Relaxed structures from a DFT study of these cases:
- MoCl5 adsorbed on a full inhibitor layer of butanethiol (bound by BuSH + OH* → C4H9S* + H2O; 5.6 per nm²) on Cu2O(100) with 5.6 bridging OH per nm² (a model of copper's native oxide)
- the reaction [C4H9S]* + MoCl5 → Cl* + [C4H9S]MoCl4 at a full inhibitor layer of butanethiol (bound by BuSH + OH* → C4H9S* + H2O; 5.6 per nm²) on Cu2O(100) with 5.6 bridging OH per nm² (a model of copper's native oxide)
- MoCl5 adsorbed on a full inhibitor layer of butanethiol (bound by BuSH + OH* → C4H9S* + H2O; 5.6 per nm²), less one molecule per cell, on Cu2O(100) with 5.6 bridging OH per nm² (a model of copper's native oxide)
- the reaction O-H* + MoCl5 → O-MoCl4* + HCl at a full inhibitor layer of butanethiol (bound by BuSH + OH* → C4H9S* + H2O; 5.6 per nm²), less one molecule per cell, on Cu2O(100) with 5.6 bridging OH per nm² (a model of copper's native oxide)
- the reaction [C4H9S]* + MoCl5 → Cl* + [C4H9S]MoCl4 at a full inhibitor layer of butanethiol (bound by BuSH + OH* → C4H9S* + H2O; 5.6 per nm²), less one molecule per cell, on Cu2O(100) with 5.6 bridging OH per nm² (a model of copper's native oxide)

They can include metastable forms and reference structures, such as a clean host or a free molecule. Learned potentials proposed many of the starting structures, and made any amorphous part.

A slab (C32Cl5Cu64H80MoO32S8, net moment 1 μB), relaxed in r2SCAN+rVV10 with the first 56 atoms held:
222
Lattice="11.9648 0 0 0 11.9648 0 0 0 32.5" pbc="T T F"
H 2.984 0.804 6.008
H 8.967 0.816 6.012
H 5.975 3.802 6.002
H 11.955 3.81 6.005
H 2.991 6.791 6.003
H 8.97 6.787 6
H 5.982 9.79 6.003
H 11.963 9.783 6.015
O 5.976 2.989 6.521
O 11.957 2.994 6.521
O 2.989 5.976 6.522
O 8.971 5.975 6.521
O 5.98 8.975 6.521
O 11.962 8.967 6.53
O 2.984 11.954 6.526
O 8.966 11.963 6.525
Cu 1.565 0.014 7.71
Cu 4.402 0.014 7.711
Cu 7.549 0.019 7.711
Cu 10.384 0.017 7.71
Cu 1.411 3.013 7.706
Cu 4.558 3.011 7.706
Cu 7.394 3.013 7.707
Cu 10.54 3.014 7.707
Cu 1.57 6.001 7.707
Cu 4.406 5.999 7.708
Cu 7.552 5.999 7.706
Cu 10.388 6.001 7.708
Cu 1.416 8.988 7.714
Cu 4.563 8.997 7.707
Cu 7.397 8.995 7.708
Cu 10.542 8.988 7.713
O 5.975 0.001 8.656
O 2.984 2.989 8.651
O 8.967 2.991 8.653
O 5.98 5.982 8.652
O 11.962 5.983 8.652
O 2.992 8.972 8.655
O 8.968 8.971 8.656
O 11.957 11.963 8.655
Cu 2.983 1.487 9.713
Cu 5.978 1.505 9.71
Cu 8.969 1.488 9.714
Cu 11.959 1.503 9.708
Cu 2.985 4.491 9.708
Cu 5.98 4.481 9.716
Cu 8.97 4.493 9.71
Cu 11.96 4.482 9.714
Cu 2.989 7.469 9.715
Cu 5.978 7.486 9.708
Cu 8.969 7.469 9.718
Cu 11.961 7.485 9.71
Cu 2.986 10.476 9.71
Cu 5.977 10.463 9.717
Cu 8.969 10.476 9.71
Cu 11.958 10.46 9.715
O 0.004 2.989 10.786
O 5.981 2.991 10.79
O 2.992 5.978 10.788
O 8.977 5.978 10.79
O 0.02 8.97 10.791
O 5.965 8.97 10.788
O 2.985 11.963 10.789
O 8.981 11.962 10.79
Cu 7.465 8.981 11.846
Cu 1.509 0.005 11.878
Cu 4.476 0.005 11.858
Cu 7.494 0.01 11.866
Cu 1.492 2.996 11.861
Cu 4.501 3.005 11.874
Cu 7.474 2.973 11.857
Cu 10.487 2.978 11.867
Cu 1.513 5.982 11.871
Cu 4.481 5.978 11.862
Cu 7.495 5.982 11.872
Cu 10.471 5.971 11.857
Cu 1.501 8.972 11.879
Cu 4.496 8.981 11.887
Cu 10.494 8.986 11.858
Cu 10.472 11.961 11.866
O 0.006 0.007 12.915
O 5.982 0.019 12.893
O 2.992 3.018 12.904
O 8.978 2.955 12.895
O 0.006 5.968 12.903
O 5.985 5.979 12.901
O 2.996 8.988 12.933
O 8.975 9 12.873
Cu 9.16 1.404 13.915
Cu 3.178 1.474 13.928
Cu 6.142 1.551 13.945
Cu 0.206 4.413 13.913
Cu 6.174 4.416 13.9
Cu 9.142 4.511 13.909
Cu 3.189 7.424 13.931
Cu 9.154 7.434 13.866
Cu 0.174 7.512 13.935
Cu 6.156 7.529 13.925
Cu 0.186 10.413 13.924
Cu 6.163 10.42 13.893
Cu 9.157 10.526 13.931
Cu 0.198 1.547 13.951
Cu 3.177 4.549 13.954
Cu 3.192 10.538 13.953
S 9.643 5.992 15.348
S 3.697 0.044 15.408
S 0.696 2.998 15.427
S 6.697 2.999 15.4
S 3.697 5.995 15.426
S 0.676 8.966 15.405
S 6.681 8.99 15.38
S 9.671 11.956 15.421
H 7.363 5.805 16.147
H 10.364 2.806 16.177
H 1.424 5.806 16.242
H 4.413 8.824 16.211
H 10.359 8.804 16.192
H 7.389 11.748 16.212
H 1.422 11.869 16.239
H 4.453 2.822 16.305
C 8.312 6.066 16.622
C 8.334 0.049 16.692
C 2.393 0.064 16.716
C 5.419 3.109 16.728
C 11.298 3.088 16.67
C 2.375 6.068 16.714
C 11.31 9.025 16.683
C 5.37 9.072 16.677
H 11.226 4.141 16.948
H 8.257 7.113 16.924
H 8.27 1.093 16.999
H 5.367 4.166 16.996
H 2.321 7.115 17.018
H 5.333 10.118 16.983
H 11.279 10.062 17.022
H 2.407 1.076 17.127
H 2.641 9.99 17.287
H 8.604 4.12 17.472
H 11.616 7.046 17.455
H 5.69 7.12 17.496
H 8.652 10.065 17.531
H 5.745 1.195 17.642
H 11.671 1.171 17.572
H 2.705 4.123 17.561
C 8.626 5.165 17.798
C 11.579 8.074 17.833
C 5.685 8.159 17.844
C 2.685 10.974 17.765
C 11.581 2.22 17.88
C 5.795 2.253 17.922
C 2.688 5.168 17.893
C 8.645 11.107 17.867
H 9.644 5.368 18.145
H 3.71 11.107 18.13
H 6.835 2.456 18.201
H 6.697 8.374 18.206
H 9.652 11.325 18.241
H 0.579 2.511 18.311
H 3.691 5.397 18.27
H 0.595 8.29 18.272
H 9.523 2.101 18.48
H 9.524 8.022 18.46
H 0.672 5.108 18.64
H 6.63 5.191 18.59
H 3.682 8.103 18.648
H 0.696 11.014 18.617
H 6.63 11.086 18.623
H 3.854 2.31 18.848
C 10.486 2.366 18.933
C 7.648 5.385 18.947
C 10.507 8.198 18.912
C 1.673 5.347 19.019
C 4.7 8.314 19
C 1.738 11.027 18.962
C 7.64 11.289 19
C 4.893 2.52 19.124
H 10.405 3.42 19.214
H 7.667 6.442 19.23
H 7.639 0.375 19.306
H 1.836 1.204 19.309
H 1.643 6.402 19.313
H 10.491 9.229 19.279
H 4.691 9.356 19.337
H 4.931 3.587 19.369
H 1.873 10.111 19.548
C 1.991 0.269 19.849
H 10.736 6.211 19.764
H 10.863 0.474 19.943
H 7.928 3.468 19.931
H 5.04 6.358 19.883
H 7.916 9.351 19.946
H 1.992 3.436 20.014
H 5.242 0.633 20.145
C 10.718 7.255 20.087
H 3.016 0.26 20.219
C 10.715 1.53 20.184
C 1.976 4.503 20.248
C 7.931 4.532 20.175
C 5.032 7.411 20.18
C 7.921 10.411 20.211
C 5.272 1.705 20.353
H 8.907 4.769 20.604
H 11.662 7.461 20.593
H 6.019 7.647 20.587
H 8.899 10.637 20.644
H 1.333 0.281 20.716
H 6.282 1.947 20.691
H 11.597 1.866 20.73
H 2.947 4.767 20.673
H 9.922 7.365 20.826
H 9.862 1.598 20.863
H 7.18 4.701 20.948
H 1.228 4.667 21.027
H 4.302 7.529 20.98
H 7.17 10.564 20.989
H 4.589 1.898 21.182
Cl 11.765 10.135 21.903
Cl 3.795 10.244 22.146
Cl 1.861 7.666 22.16
Mo 1.747 9.86 23.044
Cl 1.64 0.14 23.667
Cl 1.639 9.119 25.135

A slab (C32Cl5Cu64H80MoO32S8, net moment 1.9 μB), relaxed in r2SCAN+rVV10 with the first 56 atoms held:
222
Lattice="11.9648 0 0 0 11.9648 0 0 0 32.5" pbc="T T F"
H 2.984 0.804 6.008
H 8.967 0.816 6.012
H 5.975 3.802 6.002
H 11.955 3.81 6.005
H 2.991 6.791 6.003
H 8.97 6.787 6
H 5.982 9.79 6.003
H 11.963 9.783 6.015
O 5.976 2.989 6.521
O 11.957 2.994 6.521
O 2.989 5.976 6.522
O 8.971 5.975 6.521
O 5.98 8.975 6.521
O 11.962 8.967 6.53
O 2.984 11.954 6.526
O 8.966 11.963 6.525
Cu 1.565 0.014 7.71
Cu 4.402 0.014 7.711
Cu 7.549 0.019 7.712
Cu 10.384 0.017 7.71
Cu 1.411 3.013 7.706
Cu 4.558 3.011 7.706
Cu 7.394 3.013 7.707
Cu 10.54 3.014 7.707
Cu 1.57 6.001 7.707
Cu 4.406 5.999 7.708
Cu 7.552 5.999 7.706
Cu 10.388 6.001 7.708
Cu 1.416 8.988 7.714
Cu 4.563 8.997 7.707
Cu 7.397 8.995 7.708
Cu 10.542 8.988 7.713
O 5.975 0.001 8.656
O 2.984 2.989 8.651
O 8.967 2.991 8.653
O 5.98 5.982 8.652
O 11.962 5.983 8.652
O 2.992 8.972 8.655
O 8.968 8.971 8.656
O 11.957 11.963 8.655
Cu 2.983 1.487 9.713
Cu 5.978 1.505 9.71
Cu 8.969 1.488 9.714
Cu 11.959 1.503 9.708
Cu 2.985 4.491 9.708
Cu 5.98 4.481 9.716
Cu 8.97 4.493 9.71
Cu 11.96 4.482 9.714
Cu 2.989 7.469 9.715
Cu 5.978 7.486 9.708
Cu 8.969 7.469 9.718
Cu 11.961 7.485 9.71
Cu 2.986 10.476 9.71
Cu 5.977 10.463 9.717
Cu 8.969 10.476 9.71
Cu 11.958 10.46 9.715
O 5.995 2.991 10.793
O 11.952 2.99 10.786
O 2.978 5.977 10.786
O 8.997 5.978 10.793
O 0.021 8.969 10.792
O 5.971 8.97 10.787
O 3.01 11.962 10.791
O 8.949 11.962 10.787
Cu 1.482 2.974 11.85
Cu 4.475 5.962 11.846
Cu 7.469 8.957 11.845
Cu 10.445 11.948 11.846
Cu 4.494 0.018 11.876
Cu 7.484 0.02 11.893
Cu 4.505 2.982 11.863
Cu 7.483 2.999 11.872
Cu 10.483 2.997 11.885
Cu 1.512 5.99 11.889
Cu 7.504 5.967 11.859
Cu 10.486 5.987 11.871
Cu 1.509 8.987 11.871
Cu 4.503 8.991 11.886
Cu 10.495 8.965 11.861
Cu 1.515 11.956 11.854
O 5.985 0.05 12.937
O 2.988 2.964 12.884
O 8.98 3.009 12.925
O 5.984 5.947 12.875
O 0.013 6.004 12.932
O 3.003 9.018 12.928
O 8.976 8.952 12.876
O 11.958 11.938 12.867
Cu 3.198 1.435 13.927
Cu 9.121 1.428 13.907
Cu 0.16 1.508 13.904
Cu 0.163 4.415 13.903
Cu 6.189 4.42 13.922
Cu 3.156 4.509 13.911
Cu 3.167 7.431 13.894
Cu 9.186 7.411 13.903
Cu 6.158 7.491 13.902
Cu 0.204 10.409 13.907
Cu 6.168 10.422 13.893
Cu 9.104 10.496 13.913
Cu 6.173 1.593 13.976
Cu 9.177 4.556 13.952
Cu 0.194 7.56 13.951
Cu 3.198 10.562 13.962
S 3.729 0.039 15.44
S 0.64 2.955 15.378
S 3.637 5.974 15.372
S 9.716 6.011 15.413
S 0.719 9.013 15.422
S 6.656 8.955 15.357
S 9.592 11.942 15.392
S 6.713 3.037 15.451
H 10.314 2.765 16.15
H 1.338 5.811 16.126
H 4.372 8.781 16.148
H 10.406 8.846 16.233
H 7.305 11.755 16.178
H 4.44 2.891 16.278
H 7.453 5.838 16.26
H 1.457 11.83 16.263
C 11.263 2.993 16.643
C 2.286 6.029 16.628
C 5.325 9.01 16.633
C 8.254 0.033 16.663
C 2.412 0.113 16.732
C 5.397 3.14 16.743
C 8.411 6.104 16.714
C 11.358 9.102 16.704
H 8.205 1.074 16.989
H 2.37 1.157 17.049
H 11.221 4.026 16.989
H 5.36 4.19 17.043
H 2.25 7.063 16.974
H 8.363 7.154 17.008
H 5.286 10.048 16.97
H 11.311 10.151 17.006
H 11.524 1.008 17.418
H 2.545 4.042 17.39
H 5.613 7.032 17.413
H 11.668 7.156 17.548
H 8.553 10.031 17.467
H 2.728 10.119 17.546
H 5.699 1.193 17.589
H 8.727 4.165 17.572
C 11.547 2.039 17.787
C 2.547 5.07 17.771
C 5.61 8.064 17.781
C 8.549 11.067 17.823
C 5.699 2.237 17.923
C 8.744 5.212 17.894
C 11.665 8.199 17.881
C 2.724 11.157 17.896
H 0.595 2.218 18.164
H 3.545 5.254 18.183
H 9.766 5.422 18.232
H 6.612 8.262 18.179
H 9.554 11.273 18.207
H 6.707 2.45 18.299
H 0.709 8.414 18.256
H 3.733 11.369 18.27
H 0.507 5.085 18.456
H 3.581 8.048 18.489
H 9.535 2.03 18.55
H 9.652 8.166 18.635
H 6.528 11.04 18.564
H 3.68 2.241 18.662
H 6.757 5.214 18.724
H 0.712 11.119 18.65
C 10.548 2.216 18.927
C 1.511 5.218 18.88
C 4.584 8.219 18.899
C 10.658 8.383 19.012
C 7.536 11.232 18.953
C 1.719 11.322 19.033
C 4.688 2.425 19.051
C 7.781 5.418 19.058
H 10.561 3.262 19.249
H 4.592 9.257 19.248
H 7.534 0.312 19.281
H 1.541 6.244 19.264
H 10.646 9.438 19.31
H 1.713 0.404 19.356
H 4.698 3.472 19.374
H 7.795 6.474 19.351
H 1.683 3.209 19.692
H 10.84 0.264 19.843
H 4.796 6.239 19.771
H 7.801 9.273 19.861
H 4.919 0.471 19.974
H 8.042 3.49 20.026
C 1.72 4.247 20.03
H 10.96 6.457 19.973
H 2.004 9.369 19.952
C 10.826 1.32 20.126
C 4.822 7.288 20.076
C 7.806 10.328 20.147
C 10.953 7.519 20.229
C 2.005 10.426 20.231
C 4.945 1.527 20.253
C 8.109 4.555 20.268
H 2.693 4.398 20.502
H 5.793 7.47 20.543
H 11.792 1.555 20.578
H 9.124 4.748 20.625
H 8.782 10.543 20.59
H 5.924 1.731 20.694
H 11.931 7.759 20.653
H 2.982 10.647 20.667
H 0.966 4.375 20.807
H 4.065 7.429 20.849
H 10.062 1.449 20.896
H 7.052 10.465 20.924
H 4.198 1.693 21.032
H 10.207 7.669 21.012
H 1.258 10.565 21.014
H 7.423 4.756 21.091
Cl 4.977 4.445 22.432
Cl 1.805 6.694 22.686
Cl 2.072 3.569 23.5
Mo 3.416 5.478 23.708
Cl 4.774 7.381 23.757
Cl 3.461 5.29 25.925

A slab (C32Cl5Cu64H80MoO32S8, net moment 1.9 μB), relaxed in r2SCAN+rVV10 with the first 56 atoms held:
222
Lattice="11.9648 0 0 0 11.9648 0 0 0 32.5" pbc="T T F"
H 2.984 0.804 6.008
H 8.967 0.816 6.012
H 5.975 3.802 6.002
H 11.955 3.81 6.005
H 2.991 6.791 6.003
H 8.97 6.787 6
H 5.982 9.79 6.003
H 11.963 9.783 6.015
O 5.976 2.989 6.521
O 11.957 2.994 6.521
O 2.989 5.976 6.522
O 8.971 5.975 6.521
O 5.98 8.975 6.521
O 11.962 8.967 6.53
O 2.984 11.954 6.526
O 8.966 11.963 6.525
Cu 1.565 0.014 7.71
Cu 4.402 0.014 7.711
Cu 7.549 0.019 7.712
Cu 10.384 0.017 7.71
Cu 1.411 3.013 7.706
Cu 4.558 3.011 7.706
Cu 7.394 3.013 7.707
Cu 10.54 3.014 7.707
Cu 1.57 6.001 7.707
Cu 4.406 5.999 7.708
Cu 7.552 5.999 7.706
Cu 10.388 6.001 7.708
Cu 1.416 8.988 7.714
Cu 4.563 8.997 7.707
Cu 7.397 8.995 7.708
Cu 10.542 8.988 7.713
O 5.975 0.001 8.656
O 2.984 2.989 8.651
O 8.967 2.991 8.653
O 5.98 5.982 8.652
O 11.962 5.983 8.652
O 2.992 8.972 8.655
O 8.968 8.971 8.656
O 11.957 11.963 8.655
Cu 2.983 1.487 9.713
Cu 5.978 1.505 9.71
Cu 8.969 1.488 9.714
Cu 11.959 1.503 9.708
Cu 2.985 4.491 9.708
Cu 5.98 4.481 9.716
Cu 8.97 4.493 9.71
Cu 11.96 4.482 9.714
Cu 2.989 7.469 9.715
Cu 5.978 7.486 9.708
Cu 8.969 7.469 9.718
Cu 11.961 7.485 9.71
Cu 2.986 10.476 9.71
Cu 5.977 10.463 9.717
Cu 8.969 10.476 9.71
Cu 11.958 10.46 9.715
O 0.011 2.989 10.787
O 5.973 2.99 10.789
O 3.001 5.977 10.789
O 8.955 5.978 10.79
O 5.986 8.97 10.79
O 11.955 8.97 10.79
O 2.979 11.962 10.788
O 8.987 11.962 10.79
Cu 1.505 0.001 11.879
Cu 1.499 2.997 11.864
Cu 4.495 3.002 11.875
Cu 7.47 2.978 11.85
Cu 10.485 2.983 11.856
Cu 1.507 5.97 11.851
Cu 4.487 5.988 11.869
Cu 7.479 5.992 11.878
Cu 10.45 5.965 11.852
Cu 1.483 8.956 11.857
Cu 4.496 8.962 11.86
Cu 7.475 8.971 11.866
Cu 10.475 8.97 11.875
Cu 4.475 11.949 11.851
Cu 7.494 11.951 11.857
Cu 10.476 11.963 11.867
O 0.006 0.005 12.923
O 2.995 3.016 12.917
O 8.976 2.971 12.884
O 5.981 6.008 12.924
O 11.96 5.954 12.878
O 2.988 8.947 12.893
O 8.973 8.973 12.916
O 5.983 11.935 12.884
Cu 3.166 1.44 13.899
Cu 9.173 1.425 13.907
Cu 6.166 1.51 13.917
Cu 0.195 4.42 13.912
Cu 6.165 4.429 13.899
Cu 9.125 4.506 13.931
Cu 3.189 7.412 13.93
Cu 9.13 7.404 13.911
Cu 0.164 7.485 13.922
Cu 0.161 10.394 13.91
Cu 6.18 10.401 13.922
Cu 3.166 10.488 13.923
Cu 9.168 10.514 13.949
Cu 0.192 1.551 13.952
Cu 3.189 4.55 13.962
Cu 6.168 7.543 13.97
S 9.691 0.01 15.407
S 0.702 3.01 15.419
S 6.662 2.976 15.372
S 3.705 6.001 15.434
S 9.613 5.961 15.4
S 0.646 8.941 15.389
S 6.691 8.998 15.437
S 3.648 11.957 15.38
H 1.352 11.782 16.138
H 4.379 2.788 16.159
H 10.386 2.828 16.217
H 1.431 5.814 16.247
H 7.328 5.77 16.187
H 10.323 8.739 16.164
H 7.421 11.784 16.233
H 4.416 8.828 16.252
C 2.298 0.047 16.638
C 5.328 3.03 16.645
C 8.373 0.09 16.697
C 11.334 3.088 16.694
C 8.276 6.022 16.671
C 2.383 6.069 16.72
C 11.269 8.983 16.655
C 5.368 9.088 16.723
H 2.254 1.085 16.974
H 8.315 1.14 16.993
H 5.279 4.07 16.973
H 11.279 4.135 16.998
H 2.332 7.114 17.034
H 8.222 7.065 16.988
H 11.216 10.022 16.986
H 5.318 10.138 17.02
H 5.638 1.062 17.442
H 2.581 10.035 17.416
H 11.658 1.142 17.535
H 2.712 4.114 17.539
H 8.59 4.064 17.49
H 11.552 7.012 17.456
H 5.687 7.146 17.574
H 8.706 10.116 17.552
C 5.62 2.097 17.802
C 8.574 5.103 17.839
C 11.563 8.048 17.812
C 2.568 11.065 17.788
C 11.639 2.183 17.871
C 2.695 5.153 17.887
C 5.675 8.191 17.905
C 8.7 11.162 17.878
H 6.619 2.311 18.2
H 9.575 5.322 18.226
H 0.608 8.244 18.187
H 3.563 11.266 18.202
H 9.712 11.388 18.236
H 0.676 2.409 18.256
H 3.7 5.376 18.266
H 6.679 8.416 18.284
H 3.591 2.051 18.507
H 0.528 11.05 18.468
H 9.62 2.115 18.608
H 0.68 5.088 18.633
H 6.551 5.05 18.571
H 9.551 8.025 18.574
H 3.655 8.164 18.64
H 6.699 11.119 18.668
C 4.59 2.247 18.916
C 10.562 8.227 18.949
C 1.527 11.208 18.894
C 10.619 2.352 18.993
C 1.683 5.309 19.018
C 7.553 5.264 18.962
C 4.659 8.37 19.03
C 7.71 11.348 19.024
H 4.577 3.29 19.25
H 1.536 0.275 19.264
H 7.694 0.439 19.314
H 10.585 3.407 19.287
H 7.534 6.312 19.278
H 1.66 6.357 19.333
H 10.562 9.277 19.26
H 4.649 9.42 19.343
H 1.74 9.213 19.732
H 4.842 0.284 19.819
H 7.847 3.32 19.893
H 10.863 6.287 19.887
H 10.952 0.434 19.964
H 1.994 3.367 19.953
H 4.923 6.43 19.973
H 8.01 9.429 19.999
C 4.845 1.338 20.107
C 1.753 10.257 20.057
C 10.92 1.497 20.216
C 1.979 4.426 20.223
C 7.833 4.378 20.168
C 10.85 7.347 20.158
C 4.929 7.49 20.241
C 8.032 10.494 20.242
H 2.721 10.436 20.529
H 5.81 1.549 20.573
H 11.889 1.759 20.647
H 8.803 4.614 20.612
H 11.82 7.588 20.598
H 9.027 10.724 20.631
H 2.951 4.666 20.66
H 5.905 7.715 20.68
H 0.993 10.378 20.829
H 4.083 1.476 20.876
H 7.073 4.51 20.94
H 10.094 7.484 20.933
H 10.164 1.634 20.991
H 1.228 4.559 21.004
H 4.179 7.65 21.017
H 7.314 10.671 21.043
Cl 4.905 10.389 22.498
Cl 1.817 0.79 22.671
Cl 1.952 9.64 23.552
Mo 3.368 11.499 23.738
Cl 4.795 1.388 23.773
Cl 3.381 11.354 25.959

A slab (C32Cu64H80O32S8), relaxed in r2SCAN+rVV10 with the first 56 atoms held:
216
Lattice="11.9648 0 0 0 11.9648 0 0 0 27.5" pbc="T T F"
H 2.984 0.804 6.008
H 8.967 0.816 6.012
H 5.975 3.802 6.002
H 11.955 3.81 6.005
H 2.991 6.791 6.003
H 8.97 6.787 6
H 5.982 9.79 6.003
H 11.963 9.783 6.015
O 5.976 2.989 6.521
O 11.957 2.994 6.521
O 2.989 5.976 6.522
O 8.971 5.975 6.521
O 5.98 8.975 6.521
O 11.962 8.967 6.53
O 2.984 11.954 6.526
O 8.966 11.963 6.525
Cu 1.565 0.014 7.71
Cu 4.402 0.014 7.711
Cu 7.549 0.019 7.711
Cu 10.384 0.017 7.71
Cu 1.411 3.013 7.706
Cu 4.558 3.011 7.706
Cu 7.394 3.013 7.707
Cu 10.54 3.014 7.707
Cu 1.57 6.001 7.706
Cu 4.406 5.999 7.708
Cu 7.552 5.999 7.706
Cu 10.388 6.001 7.708
Cu 1.416 8.988 7.714
Cu 4.563 8.997 7.706
Cu 7.397 8.995 7.708
Cu 10.542 8.988 7.713
O 5.975 0.001 8.656
O 2.984 2.989 8.651
O 8.967 2.991 8.653
O 5.98 5.982 8.652
O 11.962 5.983 8.652
O 2.992 8.972 8.655
O 8.968 8.971 8.656
O 11.957 11.963 8.655
Cu 2.983 1.487 9.713
Cu 5.978 1.505 9.71
Cu 8.969 1.488 9.714
Cu 11.959 1.503 9.708
Cu 2.985 4.491 9.708
Cu 5.98 4.481 9.716
Cu 8.97 4.493 9.71
Cu 11.96 4.482 9.714
Cu 2.989 7.469 9.715
Cu 5.978 7.486 9.708
Cu 8.969 7.469 9.718
Cu 11.961 7.485 9.71
Cu 2.986 10.476 9.71
Cu 5.977 10.463 9.717
Cu 8.969 10.476 9.71
Cu 11.958 10.46 9.715
O 0.007 2.99 10.788
O 5.988 2.991 10.791
O 2.988 5.978 10.788
O 8.985 5.979 10.792
O 0.022 8.969 10.794
O 5.965 8.971 10.791
O 2.997 11.963 10.793
O 8.964 11.962 10.791
Cu 10.466 0.003 11.847
Cu 7.488 2.988 11.849
Cu 4.485 5.988 11.846
Cu 7.468 8.973 11.844
Cu 1.516 0.011 11.875
Cu 4.484 0.008 11.868
Cu 7.49 0.007 11.887
Cu 1.503 2.984 11.852
Cu 4.511 2.991 11.878
Cu 10.496 2.991 11.877
Cu 1.517 5.976 11.883
Cu 7.502 5.992 11.872
Cu 10.482 5.966 11.855
Cu 1.509 8.993 11.872
Cu 4.5 9.002 11.899
Cu 10.499 8.976 11.868
O -0.001 0.018 12.898
O 5.98 0.015 12.923
O 2.998 2.988 12.906
O 8.982 2.988 12.904
O 0.009 5.953 12.916
O 5.983 6.002 12.892
O 2.995 9.039 12.942
O 8.975 8.98 12.882
Cu 3.139 1.443 13.94
Cu 9.138 1.408 13.882
Cu 0.19 1.563 13.925
Cu 6.174 1.574 13.925
Cu 0.189 4.378 13.901
Cu 6.18 4.424 13.866
Cu 3.177 4.549 13.908
Cu 9.133 4.554 13.908
Cu 3.169 7.44 13.888
Cu 9.156 7.405 13.864
Cu 0.164 7.528 13.903
Cu 6.145 7.559 13.907
Cu 0.154 10.411 13.888
Cu 6.152 10.395 13.893
Cu 9.151 10.531 13.901
Cu 3.175 10.593 13.964
S 0.671 2.981 15.44
S 6.692 3.029 15.391
S 3.657 6.003 15.385
S 9.639 6 15.388
S 0.637 8.98 15.386
S 6.642 8.982 15.412
S 9.631 11.963 15.402
S 3.651 0.062 15.475
H 4.427 2.849 16.237
H 10.328 2.786 16.158
H 1.369 5.801 16.161
H 7.354 5.818 16.175
H 4.35 8.796 16.174
H 10.315 8.788 16.163
H 7.338 11.75 16.162
H 1.356 11.867 16.253
C 2.314 6.06 16.645
C 8.301 6.09 16.65
C 11.264 9.032 16.65
C 8.278 0.053 16.651
C 5.383 3.136 16.682
C 11.26 3.051 16.664
C 5.292 9.052 16.665
C 2.316 0.059 16.752
H 8.236 7.14 16.942
H 8.205 1.097 16.962
H 11.186 4.097 16.969
H 5.321 4.192 16.956
H 2.25 7.103 16.963
H 5.232 10.097 16.974
H 11.21 10.071 16.981
H 2.312 1.062 17.186
H 2.573 9.978 17.262
H 11.554 1.106 17.525
H 2.628 4.104 17.468
H 8.607 4.155 17.517
H 5.578 7.098 17.495
H 11.545 7.062 17.451
H 8.586 10.067 17.485
H 5.701 1.218 17.584
C 2.611 5.143 17.816
C 8.606 5.201 17.839
C 5.575 8.138 17.841
C 11.553 8.098 17.808
C 2.59 10.941 17.779
C 8.575 11.108 17.827
C 11.518 2.15 17.857
C 5.727 2.272 17.879
H 6.755 2.486 18.198
H 3.613 5.363 18.203
H 9.617 5.42 18.205
H 0.598 8.293 18.189
H 6.581 8.344 18.226
H 3.605 11.072 18.174
H 9.58 11.325 18.21
H 0.535 2.383 18.285
H 9.465 2.087 18.484
H 0.589 5.083 18.542
H 6.597 5.187 18.598
H 3.553 8.119 18.584
H 9.541 8.052 18.563
H 0.586 11.064 18.578
H 6.555 11.077 18.562
H 3.754 2.289 18.73
C 10.441 2.324 18.923
C 1.588 5.306 18.935
C 10.546 8.273 18.94
C 4.779 2.51 19.049
C 7.604 5.402 18.971
C 4.561 8.305 18.971
C 1.607 10.921 18.952
C 7.56 11.281 18.951
H 10.392 3.38 19.209
H 1.561 6.358 19.242
H 10.528 9.326 19.241
H 7.553 0.366 19.265
H 4.79 3.574 19.31
H 7.598 6.459 19.257
H 4.568 9.348 19.309
H 1.626 9.924 19.407
H 1.926 1.002 19.624
H 10.756 0.418 19.915
H 1.879 3.374 19.885
H 7.895 3.485 19.95
H 4.826 6.34 19.86
H 10.862 6.346 19.895
H 7.831 9.337 19.884
C 1.927 11.95 20.025
H 5.112 0.615 20.051
C 10.666 1.478 20.167
C 1.869 4.434 20.15
C 7.889 4.549 20.199
C 4.834 7.391 20.159
C 10.84 7.407 20.157
C 7.832 10.395 20.159
C 5.125 1.683 20.279
H 2.918 11.764 20.446
H 6.124 1.93 20.648
H 2.843 4.67 20.588
H 8.864 4.791 20.629
H 5.814 7.599 20.597
H 11.813 7.656 20.59
H 8.808 10.619 20.598
H 11.584 1.774 20.679
H 1.205 11.918 20.842
H 9.839 1.584 20.873
H 1.111 4.577 20.924
H 4.084 7.521 20.942
H 10.084 7.544 20.933
H 7.077 10.54 20.935
H 7.134 4.707 20.973
H 4.415 1.861 21.089
